Relaxed structures: I4/mmm In(110) on P2/c ScNbO4(110)

10 cells of In(110) on 3 of ScNbO4(110), with [3-31] along [1-10]; the film is strained by +2.4% and +0.5% in the plane and −2.5% along its normal. The learned potential PET-MAD placed the film on the substrate, for up to three pairs of terminations. DFT then relaxed up to 6 Å on each side of the interface, with the rest of the substrate held and the rest of the film rigid, and the same atoms of each slab alone.

The interface (In50Nb30O120Sc30), relaxed in r2SCAN+rVV10:
230
Lattice="-0.0962 7.4417 0 -15.2667 0 0 0 0 43.2" pbc="T T F"
O -11.435 0.839 6.794
O -6.346 0.839 6.794
O -1.257 0.839 6.794
O -10.952 4.289 6.85
O -5.863 4.289 6.85
O -0.774 4.289 6.85
Sc -11.184 6.288 7.431
Sc -6.095 6.288 7.431
Sc -1.006 6.288 7.431
Nb -11.444 2.581 7.526
Nb -6.355 2.581 7.526
Nb -1.267 2.581 7.526
O -13.17 2.981 7.919
O -8.081 2.981 7.919
O -2.992 2.981 7.919
O -14.509 6.882 8.028
O -9.42 6.882 8.028
O -4.331 6.882 8.028
O -10.557 2.303 9.167
O -5.469 2.303 9.167
O -0.38 2.303 9.167
O -12.164 5.982 9.161
O -7.075 5.982 9.161
O -1.986 5.982 9.161
Nb -13.84 6.907 9.742
Nb -8.751 6.907 9.742
Nb -3.662 6.907 9.742
Sc -13.864 3.164 9.793
Sc -8.775 3.164 9.793
Sc -3.687 3.164 9.793
O -13.006 1.176 9.993
O -7.917 1.176 9.993
O -2.828 1.176 9.993
O -14.767 4.988 10.028
O -9.678 4.988 10.028
O -4.59 4.988 10.028
O -10.373 7.287 10.818
O -5.284 7.287 10.818
O -0.195 7.287 10.818
O -12.114 3.673 10.867
O -7.025 3.673 10.867
O -1.936 3.673 10.867
Sc -11.287 1.618 11.086
Sc -6.198 1.618 11.086
Sc -1.109 1.618 11.086
Nb -11.295 5.343 11.095
Nb -6.206 5.343 11.095
Nb -1.117 5.343 11.095
O -12.902 6.351 11.601
O -7.813 6.351 11.601
O -2.724 6.351 11.601
O -14.658 2.643 11.722
O -9.569 2.643 11.722
O -4.48 2.643 11.722
O -10.532 5.283 12.807
O -5.443 5.283 12.807
O -0.354 5.283 12.807
O -12.244 1.581 12.902
O -7.155 1.581 12.902
O -2.066 1.581 12.902
Nb -13.85 2.604 13.416
Nb -8.761 2.604 13.416
Nb -3.672 2.604 13.416
Sc -13.898 6.321 13.42
Sc -8.809 6.321 13.42
Sc -3.72 6.321 13.42
O -13.077 4.303 13.639
O -7.988 4.303 13.639
O -2.899 4.303 13.639
O -14.789 0.673 13.673
O -9.7 0.673 13.673
O -4.611 0.673 13.673
O -10.367 2.946 14.51
O -5.278 2.946 14.51
O -0.19 2.946 14.51
O -12.175 6.758 14.543
O -7.086 6.758 14.543
O -1.998 6.758 14.543
Nb -11.306 1.015 14.766
Nb -6.217 1.015 14.766
Nb -1.128 1.015 14.766
Sc -11.354 4.74 14.763
Sc -6.265 4.74 14.763
Sc -1.176 4.74 14.763
O -12.912 2.038 15.281
O -7.823 2.038 15.281
O -2.734 2.038 15.281
O -14.72 5.778 15.375
O -9.631 5.778 15.375
O -4.542 5.778 15.375
O -10.532 0.959 16.479
O -5.443 0.959 16.479
O -0.355 0.959 16.479
O -12.34 4.699 16.573
O -7.251 4.699 16.573
O -2.163 4.699 16.573
Sc -13.898 1.997 17.091
Sc -8.809 1.997 17.091
Sc -3.72 1.997 17.091
Nb -13.946 5.722 17.088
Nb -8.857 5.722 17.088
Nb -3.769 5.722 17.088
O -14.885 3.791 17.345
O -9.796 3.791 17.345
O -4.707 3.791 17.345
O -13.173 7.421 17.311
O -8.084 7.421 17.311
O -2.995 7.421 17.311
O -12.175 2.433 18.215
O -7.086 2.433 18.215
O -1.998 2.433 18.215
O -10.463 6.064 18.181
O -5.375 6.064 18.181
O -0.286 6.064 18.181
Sc -11.354 0.416 18.434
Sc -6.265 0.416 18.434
Sc -1.176 0.416 18.434
Nb -11.402 4.132 18.438
Nb -6.313 4.132 18.438
Nb -1.224 4.132 18.438
O -14.72 1.454 19.047
O -9.631 1.454 19.047
O -4.542 1.454 19.047
O -13.008 5.156 18.952
O -7.919 5.156 18.952
O -2.83 5.156 18.952
O -10.594 4.088 20.135
O -5.508 4.09 20.14
O -0.434 4.093 20.142
O -12.355 0.382 20.246
O -7.264 0.381 20.249
O -2.178 0.382 20.245
Nb -13.964 1.388 20.766
Nb -8.878 1.376 20.765
Nb -3.779 1.388 20.765
Sc -13.978 5.126 20.764
Sc -8.884 5.121 20.764
Sc -3.786 5.131 20.759
O -13.154 3.069 20.982
O -8.06 3.054 20.997
O -2.983 3.074 21.002
O -14.983 6.894 21.026
O -9.892 6.884 21.026
O -4.802 6.89 21.022
O -10.495 1.74 21.819
O -5.402 1.738 21.844
O -0.323 1.751 21.817
O -12.265 5.548 21.873
O -7.172 5.545 21.855
O -2.09 5.555 21.885
Sc -11.405 3.558 22.036
Sc -6.317 3.558 22.047
Sc -1.231 3.57 22.069
Nb -11.518 7.267 22.116
Nb -6.425 7.256 22.107
Nb -1.326 7.271 22.123
O -8 0.735 22.701
O -13.082 0.767 22.686
O -2.901 0.768 22.675
O -9.641 4.447 22.707
O -14.745 4.478 22.688
O -4.564 4.496 22.718
O -5.735 7.211 23.813
O -10.814 7.277 23.811
O -0.633 7.302 23.821
O -12.152 3.646 23.907
O -7.069 3.714 23.923
O -1.998 3.677 23.963
Nb -8.779 4.109 24.337
Nb -13.826 4.194 24.309
Nb -3.699 4.19 24.336
Sc -3.91 0.487 24.408
Sc -14.039 0.462 24.465
Sc -8.969 0.455 24.461
O -9.362 2.416 24.913
O -14.572 2.506 24.876
O -4.294 2.466 24.861
O -13.761 5.949 24.95
O -3.461 5.994 25.028
O -8.824 5.878 25.111
In -0.968 2.324 26.461
In -6.628 0.309 27.182
In -12.261 3.76 27.249
In -5.683 4.606 27.166
In -9.997 5.766 27.166
In -2.668 6.342 27.195
In -11.847 0.726 27.261
In -3.929 1.884 27.324
In -8.28 2.973 27.568
In -14.925 7.399 27.611
In -15.317 4.516 28.227
In -9.414 0.593 29.383
In -7.681 5.464 29.529
In -2.729 3.627 29.596
In -12.804 6.111 29.56
In -13.619 2.169 29.702
In -4.623 6.354 29.696
In -5.991 2.076 29.808
In -10.488 3.564 29.789
In -1.487 0.496 29.89
In -11.214 1.15 32.027
In -3.58 1.15 32.027
In -8.18 2.639 32.027
In -0.546 2.639 32.027
In -12.779 4.127 32.027
In -5.145 4.127 32.027
In -9.745 5.615 32.027
In -2.111 5.615 32.027
In -14.344 7.104 32.027
In -6.711 7.104 32.027
In -8.914 0.399 34.303
In -1.28 0.399 34.303
In -13.513 1.887 34.303
In -5.879 1.887 34.303
In -10.479 3.375 34.303
In -2.845 3.375 34.303
In -15.078 4.864 34.303
In -7.445 4.864 34.303
In -12.044 6.352 34.303
In -4.41 6.352 34.303
In -11.213 1.148 36.603
In -3.58 1.148 36.603
In -8.179 2.636 36.603
In -0.546 2.636 36.603
In -12.778 4.125 36.603
In -5.145 4.125 36.603
In -9.744 5.613 36.603
In -2.111 5.613 36.603
In -14.344 7.101 36.603
In -6.71 7.101 36.603

The strained slab of I4/mmm In(110) alone (In50), relaxed in r2SCAN+rVV10:
50
Lattice="-0.0962 7.4417 0 -15.2667 0 0 0 0 22.4" pbc="T T F"
In -11.549 1.362 6.543
In -3.915 1.362 6.543
In -8.515 2.85 6.543
In -0.881 2.85 6.543
In -13.114 4.339 6.543
In -5.481 4.339 6.543
In -10.08 5.827 6.543
In -2.446 5.827 6.543
In -14.679 7.315 6.543
In -7.046 7.315 6.543
In -9.248 0.617 8.87
In -1.615 0.617 8.87
In -13.848 2.105 8.87
In -6.214 2.105 8.87
In -10.814 3.594 8.87
In -3.18 3.594 8.87
In -7.779 5.082 8.87
In -0.146 5.082 8.87
In -12.379 6.571 8.87
In -4.745 6.571 8.87
In -11.548 1.361 11.2
In -3.914 1.361 11.2
In -8.514 2.849 11.2
In -0.88 2.849 11.2
In -13.113 4.338 11.2
In -5.479 4.338 11.2
In -10.079 5.826 11.2
In -2.445 5.826 11.2
In -14.678 7.314 11.2
In -7.045 7.314 11.2
In -9.248 0.609 13.476
In -1.614 0.609 13.476
In -13.847 2.098 13.476
In -6.213 2.098 13.476
In -10.813 3.586 13.476
In -3.179 3.586 13.476
In -7.779 5.074 13.476
In -0.145 5.074 13.476
In -12.378 6.563 13.476
In -4.745 6.563 13.476
In -11.547 1.359 15.776
In -3.914 1.359 15.776
In -8.513 2.847 15.776
In -0.88 2.847 15.776
In -13.113 4.335 15.776
In -5.479 4.335 15.776
In -10.078 5.824 15.776
In -2.445 5.824 15.776
In -14.678 7.312 15.776
In -7.044 7.312 15.776
